Relaxed crystal structures

CuIrO2 (R-3m), relaxed in HSE06:
{"group": "R-3m", "cell": {"a": 3.181, "c": 16.658}, "sites": [["Cu", "3a", 0, 0, 0], ["Ir", "3b", 0, 0, 0.5], ["O", "6c", 0, 0, 0.1108]]}
